Relaxed structures from a DFT study of Sc in place of Al paired with a vacancy of N at the 180° domain wall on (21-30) in wurtzite AlN

They can include metastable forms and reference structures, such as a clean host or a free molecule. Learned potentials proposed many of the starting structures, and made any amorphous part.

The defect with the wall at one place (Al107N107Sc, charge +1), relaxed in r2SCAN+rVV10:
215
Lattice="9.9454 0 0 0 8.2116 0 -0.0002 2.931 27.5021" pbc="T T T"
N 2.65 0.241 0.377
N 7.622 0.241 0.377
Al 4.564 0.252 0.379
Al 9.536 0.252 0.379
N 0.162 1.982 0.715
Al 2.077 1.97 0.715
N 5.135 1.982 0.715
Al 7.049 1.97 0.715
N 2.646 5.527 1.398
Al 4.566 5.529 1.402
N 7.619 5.527 1.398
Al 9.538 5.528 1.401
N 0.176 7.277 1.709
Al 2.062 7.271 1.697
N 5.149 7.277 1.71
Al 7.035 7.271 1.697
N 2.66 2.589 2.389
Al 4.55 2.587 2.379
N 7.632 2.589 2.389
Al 9.522 2.587 2.378
N 0.174 4.339 2.727
Al 2.065 4.344 2.715
N 5.147 4.34 2.728
Al 7.037 4.344 2.715
N 2.656 7.865 3.399
Al 4.551 7.867 3.397
N 7.628 7.865 3.4
Al 9.524 7.866 3.396
N 0.17 1.412 3.738
Al 2.067 1.41 3.731
N 5.142 1.412 3.74
Al 7.039 1.41 3.733
N 2.656 4.928 4.418
Al 4.552 4.929 4.412
N 7.628 4.928 4.419
Al 9.524 4.928 4.41
N 0.169 6.687 4.75
Al 2.068 6.688 4.74
Al 7.04 6.688 4.742
N 5.142 6.688 4.753
N 2.656 1.998 5.43
Al 4.553 1.997 5.422
N 7.628 1.997 5.434
Al 9.524 1.996 5.418
N 0.169 3.753 5.77
Al 2.066 3.755 5.758
N 5.141 3.755 5.772
Al 7.038 3.755 5.76
N 2.655 7.275 6.444
Al 4.552 7.275 6.434
N 7.627 7.275 6.446
Al 9.524 7.273 6.429
N 0.168 0.82 6.779
Al 2.067 0.821 6.767
N 5.141 0.822 6.785
Al 7.036 0.821 6.772
Al 9.522 4.34 7.447
N 2.653 4.341 7.462
Al 4.55 4.342 7.451
N 7.626 4.341 7.465
N 0.168 6.098 7.793
Al 2.066 6.099 7.781
N 5.139 6.102 7.8
Al 7.034 6.1 7.784
Al 9.518 1.411 8.448
N 2.653 1.409 8.471
Al 4.551 1.411 8.462
N 7.625 1.408 8.48
N 0.165 3.163 8.815
Al 2.065 3.166 8.799
N 5.137 3.169 8.817
Al 7.032 3.169 8.804
N 2.652 6.688 9.489
Al 4.55 6.688 9.48
N 7.623 6.688 9.491
Al 9.516 6.681 9.462
N 0.168 8.439 9.814
Al 2.067 8.445 9.799
N 5.136 8.449 9.833
Al 7.03 8.444 9.814
Al 9.514 3.745 10.489
N 2.646 3.751 10.505
Al 4.547 3.754 10.498
N 7.623 3.756 10.512
N 0.167 5.508 10.828
Al 2.066 5.507 10.82
N 5.135 5.515 10.847
Al 7.029 5.516 10.831
N 2.639 9.046 11.505
Al 4.549 9.047 11.508
N 7.626 9.029 11.534
Al 9.514 9.047 11.457
N 0.155 2.573 11.88
Al 2.059 2.596 11.86
N 5.134 2.586 11.865
Al 7.028 2.593 11.862
N 2.64 6.089 12.526
Al 4.548 6.091 12.532
N 7.624 6.12 12.538
Al 9.511 6.083 12.485
Al 2.16 7.849 12.829
N 5.085 7.865 12.879
Al 6.985 7.863 12.873
N 2.651 3.192 13.545
Al 4.542 3.18 13.559
N 7.615 3.184 13.557
Al 9.501 3.218 13.563
Al 2.055 4.94 13.909
N 5.139 4.936 13.893
Al 7.026 4.938 13.912
N 0.157 4.989 13.887
Sc 9.608 8.442 14.533
N 2.561 8.448 14.563
N 7.551 8.449 14.563
Al 4.518 8.46 14.594
Al 2.095 2.042 14.907
N 5.081 1.998 14.897
Al 7.012 1.998 14.889
N 0.184 2.126 14.913
N 2.649 5.52 15.572
Al 4.56 5.54 15.581
N 7.605 5.532 15.579
Al 9.519 5.522 15.61
N 5.09 7.285 15.921
Al 7.015 7.262 15.923
N 0.189 7.206 16.011
Al 2.092 7.239 15.963
Al 0.279 2.621 16.719
N 2.194 2.59 16.688
Al 5.219 2.601 16.692
N 7.132 2.581 16.661
Al 2.758 4.324 17.035
N 4.669 4.34 17.013
Al 7.701 4.311 17.029
N 9.616 4.329 17.034
N 2.2 7.88 17.712
Al 5.219 7.878 17.72
N 7.14 7.868 17.686
Al 0.28 7.872 17.758
Al 2.772 9.625 18.029
N 4.652 9.629 18.017
Al 7.73 9.615 18.002
N 9.623 9.622 18.008
Al 0.269 4.942 18.704
N 2.162 4.942 18.689
Al 5.248 4.937 18.698
N 7.135 4.936 18.69
Al 2.766 6.692 19.047
N 4.652 6.688 19.034
Al 7.727 6.694 19.031
N 9.619 6.69 19.052
Al 0.269 10.217 19.722
N 2.165 10.216 19.707
Al 5.249 10.217 19.719
N 7.145 10.212 19.695
N 4.652 3.762 20.04
N 9.627 3.762 20.044
Al 2.755 3.761 20.054
Al 7.73 3.759 20.05
Al 0.27 7.278 20.746
N 2.167 7.279 20.727
Al 5.245 7.279 20.735
N 7.139 7.279 20.719
Al 2.755 9.04 21.067
N 4.654 9.039 21.056
Al 7.728 9.038 21.061
N 9.626 9.039 21.06
Al 0.269 4.346 21.745
N 2.166 4.348 21.735
Al 5.242 4.346 21.741
N 7.138 4.346 21.732
Al 2.756 6.105 22.084
N 4.653 6.104 22.074
Al 7.727 6.104 22.079
N 9.624 6.102 22.081
N 7.139 9.625 22.749
Al 0.268 9.625 22.761
N 2.167 9.625 22.753
Al 5.241 9.624 22.758
Al 2.757 3.173 23.09
N 4.653 3.173 23.086
Al 7.729 3.172 23.089
N 9.625 3.172 23.088
Al 0.27 6.69 23.773
N 2.167 6.689 23.769
Al 5.243 6.691 23.77
N 7.139 6.689 23.765
Al 2.758 8.447 24.104
N 4.654 8.448 24.104
Al 7.73 8.446 24.102
N 9.626 8.448 24.105
Al 0.272 3.757 24.787
N 2.163 3.762 24.778
Al 5.245 3.757 24.786
N 7.135 3.761 24.777
Al 2.76 5.514 25.125
N 4.65 5.512 25.117
Al 7.733 5.514 25.123
N 9.622 5.511 25.119
Al 0.275 9.041 25.804
N 2.161 9.036 25.795
Al 5.248 9.041 25.803
N 7.134 9.035 25.794
Al 2.745 10.784 26.1
N 4.665 10.786 26.106
Al 7.717 10.784 26.099
N 9.637 10.786 26.107
Al 0.261 6.131 26.788
N 2.176 6.119 26.791
Al 5.234 6.131 26.787
N 7.148 6.119 26.79
Al 2.748 7.849 27.122
Al 7.72 7.849 27.121
N 4.662 7.861 27.128
N 9.634 7.86 27.128

The defect with the wall at one place (Al107N107Sc, charge +1), relaxed in r2SCAN+rVV10:
215
Lattice="9.9454 0 0 0 8.2116 0 -0.0002 2.931 27.5021" pbc="T T T"
N 2.65 0.241 0.377
N 7.622 0.241 0.377
Al 4.564 0.252 0.379
Al 9.536 0.252 0.379
N 0.163 1.982 0.715
Al 2.077 1.97 0.715
N 5.135 1.982 0.715
Al 7.05 1.97 0.715
N 2.647 5.526 1.399
Al 4.566 5.529 1.402
N 7.619 5.526 1.399
Al 9.538 5.528 1.402
N 0.177 7.277 1.71
Al 2.062 7.271 1.697
N 5.149 7.277 1.71
Al 7.035 7.271 1.698
N 2.66 2.589 2.388
Al 4.55 2.587 2.378
N 7.633 2.588 2.389
Al 9.522 2.587 2.377
N 0.174 4.338 2.727
Al 2.065 4.344 2.715
N 5.147 4.339 2.728
Al 7.038 4.344 2.716
N 2.656 7.864 3.4
Al 4.552 7.866 3.398
N 7.629 7.864 3.401
Al 9.524 7.866 3.396
N 0.17 1.411 3.738
Al 2.067 1.41 3.731
N 5.143 1.412 3.74
Al 7.039 1.409 3.733
N 2.656 4.928 4.418
Al 4.552 4.928 4.412
N 7.629 4.927 4.42
Al 9.525 4.927 4.411
Al 2.068 6.687 4.741
Al 7.04 6.688 4.742
N 0.17 6.686 4.75
N 5.142 6.687 4.753
N 2.656 1.997 5.43
Al 4.553 1.997 5.422
N 7.628 1.996 5.434
Al 9.525 1.996 5.418
N 0.169 3.752 5.771
Al 2.067 3.754 5.758
N 5.142 3.755 5.772
Al 7.038 3.754 5.761
N 2.655 7.274 6.444
Al 4.552 7.274 6.435
N 7.628 7.274 6.447
Al 9.524 7.272 6.43
N 0.169 0.819 6.779
Al 2.067 0.821 6.766
N 5.141 0.821 6.784
Al 7.037 0.82 6.772
Al 9.523 4.338 7.448
N 2.653 4.34 7.463
Al 4.551 4.341 7.452
N 7.627 4.34 7.466
N 0.169 6.096 7.793
Al 2.066 6.098 7.782
N 5.139 6.101 7.801
Al 7.035 6.098 7.785
Al 9.519 1.41 8.448
N 2.654 1.408 8.47
Al 4.552 1.41 8.462
N 7.625 1.407 8.48
N 0.166 3.161 8.817
Al 2.065 3.165 8.801
N 5.138 3.168 8.818
Al 7.033 3.167 8.806
N 2.652 6.686 9.489
Al 4.55 6.687 9.48
N 7.624 6.686 9.492
Al 9.516 6.679 9.463
N 0.168 8.437 9.813
Al 2.067 8.444 9.798
N 5.137 8.448 9.831
Al 7.031 8.443 9.814
N 2.647 3.75 10.507
Al 9.514 3.743 10.491
Al 4.548 3.753 10.499
N 7.624 3.754 10.514
N 0.167 5.506 10.829
Al 2.067 5.506 10.821
N 5.135 5.514 10.849
Al 7.029 5.515 10.832
N 2.64 9.046 11.502
Al 4.549 9.046 11.505
N 7.627 9.028 11.532
Al 9.514 9.043 11.456
N 0.156 2.569 11.883
Al 2.062 2.593 11.864
N 5.135 2.583 11.866
Al 7.031 2.591 11.868
N 2.64 6.09 12.528
Al 4.549 6.09 12.537
N 7.623 6.121 12.54
Al 9.512 6.077 12.488
Al 2.16 7.851 12.826
N 5.086 7.867 12.876
Al 6.985 7.867 12.873
N 2.648 3.185 13.55
Al 4.545 3.18 13.556
N 7.612 3.179 13.563
Al 9.504 3.218 13.564
Al 2.056 4.938 13.906
N 5.132 4.938 13.9
Al 7.026 4.937 13.907
N 0.153 4.99 13.895
Sc 9.612 8.433 14.522
N 2.556 8.453 14.558
Al 4.522 8.456 14.588
N 7.551 8.451 14.563
Al 2.072 2.05 14.939
N 5.107 2 14.914
Al 7.005 2.006 14.93
N 0.196 2.129 14.939
N 2.654 5.506 15.594
Al 4.538 5.518 15.613
N 7.617 5.52 15.596
Al 9.501 5.505 15.645
N 5.081 7.278 15.914
Al 7.013 7.265 15.913
N 0.181 7.207 16.002
Al 2.092 7.245 15.954
N 2.652 2.606 16.606
Al 4.561 2.621 16.61
N 7.606 2.597 16.592
Al 9.521 2.632 16.63
Al 7.04 4.333 16.943
N 5.131 4.351 16.936
N 0.152 4.347 16.962
Al 2.068 4.333 16.952
Al 0.278 7.877 17.749
N 2.194 7.876 17.704
Al 5.218 7.882 17.71
N 7.133 7.86 17.68
N 4.668 9.619 18.031
Al 7.708 9.589 18.038
N 9.628 9.608 18.031
Al 2.756 9.607 18.052
N 2.179 4.948 18.715
Al 5.232 4.946 18.73
N 7.152 4.94 18.709
Al 0.258 4.953 18.744
Al 2.768 6.688 19.041
N 4.65 6.694 19.031
Al 7.729 6.688 19.026
N 9.617 6.697 19.049
Al 0.271 10.218 19.713
N 2.162 10.22 19.707
Al 5.249 10.217 19.712
N 7.138 10.215 19.702
Al 2.759 3.764 20.048
N 4.649 3.758 20.042
Al 7.731 3.76 20.044
N 9.621 3.757 20.048
Al 0.271 7.285 20.746
N 2.167 7.284 20.723
Al 5.246 7.285 20.733
N 7.14 7.282 20.715
Al 2.756 9.041 21.069
N 4.653 9.043 21.057
Al 7.729 9.039 21.066
N 9.626 9.044 21.061
Al 0.27 4.345 21.748
N 2.167 4.347 21.735
Al 5.244 4.346 21.744
N 7.139 4.345 21.732
Al 2.756 6.106 22.08
N 4.654 6.105 22.07
Al 7.727 6.105 22.075
N 9.625 6.103 22.077
Al 0.268 9.627 22.761
N 2.167 9.627 22.754
Al 5.241 9.626 22.758
N 7.139 9.626 22.751
Al 2.757 3.175 23.09
N 4.653 3.174 23.087
Al 7.729 3.174 23.089
N 9.625 3.173 23.09
Al 0.27 6.691 23.772
N 2.167 6.69 23.766
Al 5.243 6.691 23.768
N 7.14 6.689 23.764
Al 2.758 8.447 24.104
N 4.654 8.448 24.104
Al 7.731 8.446 24.103
N 9.627 8.448 24.105
Al 0.272 3.757 24.788
N 2.163 3.763 24.778
Al 5.245 3.757 24.786
N 7.136 3.762 24.777
Al 2.761 5.515 25.123
N 4.65 5.513 25.115
Al 7.733 5.515 25.122
N 9.623 5.512 25.117
Al 0.276 9.042 25.804
N 2.161 9.036 25.795
Al 5.248 9.042 25.803
N 7.134 9.035 25.794
Al 2.745 10.784 26.1
N 4.665 10.786 26.106
Al 7.718 10.784 26.099
N 9.637 10.786 26.107
Al 0.261 6.131 26.787
N 2.176 6.119 26.79
Al 5.234 6.131 26.786
N 7.149 6.119 26.789
Al 2.748 7.849 27.122
Al 7.72 7.849 27.122
N 4.662 7.861 27.128
N 9.634 7.86 27.128
